Relaxed structures from a DFT study of interstitial Si in HfSi (Pnma)

They can include metastable forms and reference structures, such as a clean host or a free molecule. Learned potentials proposed many of the starting structures, and made any amorphous part.

A periodic cell (Hf48Si49), relaxed in r2SCAN:
97
Lattice="6.8676 0 10.4524 6.8676 0 -10.4524 6.8676 11.3133 0" pbc="T T T"
Si 13.444 10.362 -8.559
Hf 11.522 8.452 -8.488
Hf 9.061 2.846 -7.154
Hf 9.09 6.604 -7.183
Si 7.15 0.943 -7.103
Si 14.016 8.469 -7.116
Si 10.588 4.715 -5.953
Si 10.594 8.483 -5.958
Hf 5.659 2.833 -5.88
Hf 12.522 6.591 -5.886
Hf 12.527 10.366 -5.88
Hf 8.053 0.943 -4.551
Hf 8.064 4.722 -4.583
Hf 14.932 8.477 -4.583
Si 9.989 2.842 -4.461
Si 10.002 6.594 -4.506
Si 10.013 10.37 -4.505
Si 16.856 10.358 -4.462
Si 6.573 6.609 -3.355
Si 13.441 6.59 -3.355
Hf 4.644 0.943 -3.257
Hf 11.518 0.943 -3.263
Si 6.571 2.841 -3.337
Hf 11.513 4.718 -3.275
Hf 11.501 8.469 -3.272
Si 13.438 10.358 -3.337
Hf 9.099 6.58 -1.977
Hf 15.966 6.619 -1.977
Hf 9.107 10.372 -1.961
Hf 9.111 2.813 -1.935
Si 14.041 4.718 -1.904
Si 7.205 4.751 -1.916
Si 14.073 8.448 -1.916
Si 7.174 8.482 -1.904
Hf 15.978 10.387 -1.935
Si 7.13 0.943 -1.843
Si 3.737 0.943 -0.704
Si 10.69 0.943 -0.738
Hf 12.57 2.846 -0.661
Hf 5.588 3.098 -0.721
Si 10.613 4.723 -0.742
Si 3.643 4.79 -0.73
Hf 5.664 6.599 -0.663
Hf 12.532 6.6 -0.663
Si 10.51 8.41 -0.73
Si 17.481 8.477 -0.742
Hf 12.455 10.102 -0.721
Hf 19.438 10.353 -0.661
Si 6.002 0.943 0.38
Hf 1.194 0.943 0.651
Hf 8.395 0.943 0.662
Si 3.08 2.878 0.722
Si 10.102 2.889 0.722
Hf 8.088 4.712 0.652
Hf 14.908 4.744 0.656
Si 9.993 6.585 0.735
Si 16.86 6.614 0.735
Hf 8.041 8.456 0.656
Hf 14.956 8.488 0.652
Si 9.948 10.321 0.722
Si 16.97 10.311 0.722
Si 6.556 2.805 1.88
Si 13.444 2.837 1.893
Si 6.571 6.571 1.888
Si 13.439 6.628 1.888
Si 13.424 10.395 1.88
Hf 11.524 0.943 1.96
Hf 4.613 4.712 1.959
Hf 11.522 4.747 1.964
Hf 11.481 8.488 1.959
Hf 4.338 0.943 2.124
Hf 9.1 2.823 3.246
Hf 15.968 10.377 3.246
Si 7.157 4.707 3.34
Si 14.016 4.731 3.337
Hf 9.09 6.596 3.27
Si 14.025 8.492 3.34
Hf 9.061 10.353 3.298
Si 7.16 0.943 3.354
Si 10.6 0.943 4.501
Si 10.594 4.716 4.495
Si 10.588 8.485 4.499
Si 3.668 0.943 4.617
Hf 5.644 2.813 4.557
Hf 12.522 6.609 4.567
Hf 12.511 10.386 4.557
Hf 8.08 0.943 5.883
Si 10.013 2.829 5.948
Hf 8.075 4.711 5.877
Si 10.002 6.605 5.946
Hf 14.942 8.489 5.877
Si 6.576 2.828 7.101
Si 13.444 10.371 7.101
Hf 11.501 4.73 7.18
Hf 11.513 8.481 7.177
Hf 9.107 2.828 8.492
Si 7.181 0.943 8.56
